Relaxed crystal structures

AuWSe3 (P-3m1), relaxed in r2SCAN+rVV10:
{"group": "P-3m1", "cell": {"a": 3.362, "c": 21.506}, "sites": [["Au", "2d", "1/3", "2/3", 0.0432], ["W", "2c", 0, 0, 0.347], ["Se", "2c", 0, 0, 0.1228], ["Se", "2d", "1/3", "2/3", 0.2706], ["Se", "2d", "1/3", "2/3", 0.4234]]}

AuWSe3 (P21/m), relaxed in r2SCAN+rVV10:
{"group": "P2_1/m", "cell": {"a": 5.722, "b": 3.4, "c": 23.816, "beta": 89.12}, "sites": [["Au", "2e", 0.9047, 0.25, 0.0995], ["Au", "2e", 0.4032, 0.75, 0.0984], ["Se", "2e", 0.0711, 0.75, 0.1628], ["Se", "2e", 0.741, 0.75, 0.0358], ["W", "2e", 0.0935, 0.75, 0.3628], ["W", "2e", 0.593, 0.25, 0.363], ["Se", "2e", 0.9323, 0.25, 0.2939], ["Se", "2e", 0.4334, 0.75, 0.2935], ["Se", "2e", 0.9241, 0.25, 0.4321], ["Se", "2e", 0.4239, 0.75, 0.4321]]}

AuWSe3 (P-1), relaxed in r2SCAN+rVV10:
{"group": "P-1", "cell": {"a": 5.766, "b": 5.765, "c": 23.833, "alpha": 87.84, "beta": 92.65, "gamma": 119.99}, "sites": [["Au", "1a", 0, 0, 0], ["Au", "1d", 0.5, 0, 0], ["Se", "2i", 0.4302, 0.3453, 0.0396], ["Au", "2i", 0.5008, -0.0541, 0.1331], ["Au", "2i", -0.0041, -0.0536, 0.1332], ["Se", "2i", 0.9283, 0.2913, 0.1734], ["Se", "2i", 0.0696, 0.6036, 0.0942], ["W", "2i", 0.1481, 0.0121, 0.3625], ["W", "2i", 0.4773, 0.6753, 0.3625], ["W", "2i", 0.8125, 0.3458, 0.3622], ["Se", "2i", 0.8011, 0.0141, 0.2937], ["Se", "2i", 0.1363, 0.6856, 0.2928], ["Se", "2i", 0.4687, 0.35, 0.2923], ["Se", "2i", 0.8228, 0.0055, 0.4317], ["Se", "2i", 0.156, 0.672, 0.432], ["Se", "2i", 0.4904, 0.3388, 0.4321]]}

AuWSe3 (P21/m), relaxed in r2SCAN+rVV10:
{"group": "P2_1/m", "cell": {"a": 5.734, "b": 3.4, "c": 91.264, "beta": 89.98}, "sites": [["Au", "2e", 0.9117, 0.25, 0.0259], ["Au", "2e", 0.4117, 0.75, 0.0259], ["Se", "2e", 0.0808, 0.75, 0.0424], ["Se", "2e", 0.7427, 0.75, 0.0093], ["Au", "2e", 0.7352, 0.75, 0.0776], ["Au", "2e", 0.2352, 0.25, 0.0776], ["Se", "2e", 0.9042, 0.25, 0.0942], ["Se", "2e", 0.5661, 0.25, 0.061], ["Au", "2e", 0.5587, 0.25, 0.1293], ["Au", "2e", 0.0587, 0.75, 0.1293], ["Se", "2e", 0.7276, 0.75, 0.1459], ["Se", "2e", 0.3895, 0.75, 0.1128], ["Au", "2e", 0.3817, 0.75, 0.1811], ["Au", "2e", 0.8802, 0.25, 0.1808], ["Se", "2e", 0.5524, 0.25, 0.1976], ["Se", "2e", 0.2136, 0.25, 0.1645], ["W", "2e", 0.0857, 0.75, 0.2498], ["W", "2e", 0.5863, 0.25, 0.2497], ["Se", "2e", 0.9218, 0.25, 0.2317], ["Se", "2e", 0.4206, 0.75, 0.2318], ["Se", "2e", 0.9209, 0.25, 0.2678], ["Se", "2e", 0.4211, 0.75, 0.2678], ["W", "2e", 0.9168, 0.25, 0.3213], ["W", "2e", 0.4168, 0.75, 0.3213], ["Se", "2e", 0.0818, 0.75, 0.3032], ["Se", "2e", 0.5818, 0.25, 0.3032], ["Se", "2e", 0.0816, 0.75, 0.3393], ["Se", "2e", 0.5816, 0.25, 0.3393], ["W", "2e", 0.0851, 0.75, 0.3928], ["W", "2e", 0.5851, 0.25, 0.3928], ["Se", "2e", 0.9203, 0.25, 0.3747], ["Se", "2e", 0.4203, 0.75, 0.3747], ["Se", "2e", 0.92, 0.25, 0.4108], ["Se", "2e", 0.42, 0.75, 0.4108], ["W", "2e", 0.9158, 0.25, 0.4643], ["W", "2e", 0.4158, 0.75, 0.4643], ["Se", "2e", 0.0809, 0.75, 0.4462], ["Se", "2e", 0.5809, 0.25, 0.4462], ["Se", "2e", 0.0807, 0.75, 0.4823], ["Se", "2e", 0.5807, 0.25, 0.4823]]}

AuWSe3 (C2/m), relaxed in r2SCAN+rVV10:
{"group": "C2/m", "cell": {"a": 16.982, "b": 3.4, "c": 46.88, "beta": 99.53}, "sites": [["Au", "4i", 0.0234, 0, 0.0424], ["Au", "4i", 0.6439, 0, 1.0004], ["Se", "4i", 0.1662, 0, 0.0392], ["Se", "4i", 0.8783, 0, 0.0383], ["Au", "4i", 0.5387, 0, 0.1805], ["Au", "4i", 0.5004, 0, 0.1004], ["Au", "4i", 0.1666, 0, 0.1421], ["Au", "4i", 0.8752, 0, 0.1419], ["Se", "4i", 0.6827, 0, 0.1809], ["Se", "4i", 0.3574, 0, 0.103], ["Se", "4i", 0.3956, 0, 0.1807], ["Se", "4i", 0.6456, 0, 0.1034], ["W", "4i", 0.1814, 0, 0.2878], ["W", "4i", 0.5146, 0, 0.2878], ["W", "4i", 0.8479, 0, 0.2877], ["Se", "4i", -0.0562, 0, 0.252], ["Se", "4i", 0.2769, 0, 0.2519], ["Se", "4i", 0.6101, 0, 0.2521], ["Se", "4i", -0.0238, 0, 0.3235], ["Se", "4i", 0.3097, 0, 0.3235], ["Se", "4i", 0.643, 0, 0.3236], ["W", "4i", 0.0227, 0, 0.4293], ["W", "4i", 0.3561, 0, 0.4293], ["W", "4i", 0.6894, 0, 0.4293], ["Se", "4i", 0.2277, 0, 0.3935], ["Se", "4i", 0.5611, 0, 0.3935], ["Se", "4i", 0.8944, 0, 0.3935], ["Se", "4i", 0.2604, 0, 0.465], ["Se", "4i", 0.5937, 0, 0.465], ["Se", "4i", 0.9271, 0, 0.465]]}

AuWSe3 (P2), relaxed in r2SCAN+rVV10:
{"group": "P2", "cell": {"a": 9.861, "b": 11.312, "c": 13.447, "beta": 97.29}, "sites": [["W", "1a", 0, 0, 0], ["W", "1a", 0, 0.4998, 0], ["W", "2e", 0.3335, -0.0003, 0], ["W", "2e", 0.3336, 0.4995, -0.0002], ["W", "1c", 0.5, 0.2503, 0], ["W", "1c", 0.5, 0.7499, 0], ["W", "2e", 0.1664, 0.2494, 0.0003], ["W", "2e", 0.1664, 0.7496, 0.0001], ["Se", "2e", 0.0212, 0.1668, 0.1257], ["Se", "2e", 0.3556, 0.1667, 0.1259], ["Se", "2e", 0.6883, 0.1673, 0.1247], ["Se", "2e", 0.0215, 0.6663, 0.1259], ["Se", "2e", 0.3552, 0.6664, 0.1257], ["Se", "2e", 0.6885, 0.6662, 0.1252], ["Se", "2e", 0.1882, 0.4165, 0.1245], ["Se", "2e", 0.5212, 0.4167, 0.1258], ["Se", "2e", 0.8554, 0.4162, 0.1252], ["Se", "2e", 0.1883, 0.9168, 0.1256], ["Se", "2e", 0.5217, 0.9167, 0.1259], ["Se", "2e", 0.8552, 0.9167, 0.1259], ["Au", "2e", 0.0211, 0.0983, 0.6174], ["Au", "2e", 0.0182, 0.4341, 0.6161], ["Au", "2e", 0.0206, 0.7679, 0.6183], ["Se", "2e", 0.2689, 0.0969, 0.6228], ["Se", "2e", 0.2668, 0.4333, 0.6254], ["Se", "2e", 0.2686, 0.7701, 0.6244], ["Se", "2e", 0.7754, 0.1011, 0.6252], ["Se", "2e", 0.7722, 0.4345, 0.6208], ["Se", "2e", 0.7748, 0.7647, 0.6249], ["Au", "2e", 0.2508, 0.2662, 0.5012], ["Au", "2e", 0.2513, 0.6011, 0.5024], ["Au", "2e", 0.251, 0.933, 0.4973]]}

AuWSe3 (P-1), relaxed in r2SCAN+rVV10:
{"group": "P-1", "cell": {"a": 8.676, "b": 3.397, "c": 46.486, "alpha": 90.98, "beta": 89.31, "gamma": 78.99}, "sites": [["Au", "1a", 0, 0, 0], ["Au", "1d", 0.5, 0, 0], ["Au", "2i", 0.2401, 0.5174, 0.0451], ["Se", "2i", 0.958, 0.5339, 0.0382], ["Se", "2i", 0.5228, 0.4934, 0.0384], ["Au", "2i", 0.5642, 0.5008, 0.1428], ["Au", "2i", 0.0673, 0.5303, 0.1442], ["Au", "2i", 0.8084, 0.0299, 0.1854], ["Au", "2i", 0.3224, 0.0002, 0.0982], ["Se", "2i", 0.5281, 0.0295, 0.1812], ["Se", "2i", 0.6056, -0.0318, 0.1046], ["Se", "2i", 0.0899, 1.026, 0.1828], ["Se", "2i", 0.0401, 0.0386, 0.1059], ["W", "2i", 0.0744, 0.1619, 0.289], ["W", "2i", 0.4078, 0.4975, 0.289], ["W", "2i", 0.7411, 0.8318, 0.289], ["Se", "2i", 0.9676, 0.7057, 0.2534], ["Se", "2i", 0.3014, 0.0417, 0.2534], ["Se", "2i", 0.6348, 0.3777, 0.2535], ["Se", "2i", 0.9619, 0.7264, 0.3245], ["Se", "2i", 0.2952, 0.0612, 0.3245], ["Se", "2i", 0.6285, 0.3959, 0.3245], ["W", "2i", 0.9495, 0.7592, 0.4297], ["W", "2i", 0.2828, 0.0925, 0.4297], ["W", "2i", 0.6162, 0.4259, 0.4297], ["Se", "2i", 0.0621, 0.1951, 0.3941], ["Se", "2i", 0.3954, 0.5285, 0.3941], ["Se", "2i", 0.7288, 0.8618, 0.3941], ["Se", "2i", 0.056, 0.2146, 0.4652], ["Se", "2i", 0.3894, 0.548, 0.4652], ["Se", "2i", 0.7227, 0.8813, 0.4652]]}

AuWSe3 (P-1), relaxed in r2SCAN+rVV10:
{"group": "P-1", "cell": {"a": 5.69, "b": 6.58, "c": 24.59, "alpha": 93.26, "beta": 94.42, "gamma": 90.25}, "sites": [["Au", "2i", 0.0828, 0.1077, 0.436], ["Au", "2i", 0.0899, 0.6008, 0.4474], ["Au", "2i", 0.1751, 0.7414, 0.3341], ["Au", "2i", 0.3261, 0.2551, 0.6612], ["W", "2i", 0.2111, 0.2779, 0.1347], ["W", "2i", 0.2116, 0.7798, 0.1346], ["W", "2i", 0.2874, 0.4715, 0.8657], ["W", "2i", 0.2888, 0.9705, 0.8653], ["Se", "2i", 0.066, 0.9514, 0.6619], ["Se", "2i", 0.0998, 0.2067, 0.7975], ["Se", "2i", 0.0993, 0.7055, 0.7969], ["Se", "2i", 0.1445, 0.2348, 0.9337], ["Se", "2i", 0.1444, 0.736, 0.9338], ["Se", "2i", 0.2102, 0.1447, 0.5367], ["Se", "2i", 0.355, 0.5144, 0.0664], ["Se", "2i", 0.3555, 0.0145, 0.0663], ["Se", "2i", 0.4011, 0.0436, 0.2033], ["Se", "2i", 0.4018, 0.5434, 0.2021], ["Se", "2i", 0.4024, 0.3626, 0.4261], ["Se", "2i", 0.4195, 0.4351, 0.3303]]}

AuWSe3 (P-1), no spin, relaxed in r2SCAN+rVV10:
{"group": "P-1", "cell": {"a": 5.691, "b": 6.577, "c": 48.603, "alpha": 88.2, "beta": 88.33, "gamma": 90.23}, "sites": [["Au", "2i", 0.3831, 0.5738, 0.0804], ["Au", "2i", 0.1522, 0.3176, 0.1446], ["Au", "2i", 0.3824, 0.0661, 0.0855], ["Au", "2i", 0.1505, 0.8291, 0.1389], ["Au", "2i", 0.5368, 0.2404, 0.0286], ["Au", "2i", 1.011, 0.6509, 0.196], ["Au", "2i", 0.5145, 0.649, 0.1936], ["Au", "2i", 1.0335, 0.233, 0.031], ["Se", "2i", 0.2538, 0.3449, 0.194], ["Se", "2i", 0.2859, 0.5437, 0.0308], ["Se", "2i", 0.4585, 0.5797, 0.1313], ["Se", "2i", 0.0742, 0.3148, 0.0936], ["Se", "2i", 0.7056, 0.8334, 0.0762], ["Se", "2i", 0.8273, 0.06, 0.1495], ["Se", "2i", 0.777, 0.9282, 0.0275], ["Se", "2i", 0.7651, 0.9563, 0.1978], ["W", "2i", 0.383, 0.7977, 0.2967], ["W", "2i", 0.3847, 0.2968, 0.2965], ["W", "2i", 0.8848, 0.0484, 0.2965], ["W", "2i", 0.8842, 0.5465, 0.2965], ["Se", "2i", 0.2268, 0.5555, 0.2623], ["Se", "2i", 0.2265, 0.0545, 0.262], ["Se", "2i", 0.725, 0.8053, 0.2625], ["Se", "2i", 0.7263, 0.3054, 0.2619], ["Se", "2i", 0.2088, 0.5384, 0.331], ["Se", "2i", 0.2087, 0.0396, 0.331], ["Se", "2i", 0.7094, 0.7893, 0.3309], ["Se", "2i", 0.7089, 0.2891, 0.3309], ["W", "2i", 0.1836, 0.5159, 0.4322], ["W", "2i", 0.1836, 0.0159, 0.4322], ["W", "2i", 0.6836, 0.7659, 0.4322], ["W", "2i", 0.6836, 0.2659, 0.4322], ["Se", "2i", 0.3588, 0.7741, 0.3978], ["Se", "2i", 0.3588, 0.2741, 0.3978], ["Se", "2i", 0.8588, 0.0241, 0.3978], ["Se", "2i", 0.8588, 0.5241, 0.3978], ["Se", "2i", 0.3416, 0.7581, 0.4666], ["Se", "2i", 0.3416, 0.2581, 0.4666], ["Se", "2i", 0.8416, 0.0081, 0.4666], ["Se", "2i", 0.8416, 0.5081, 0.4666]]}
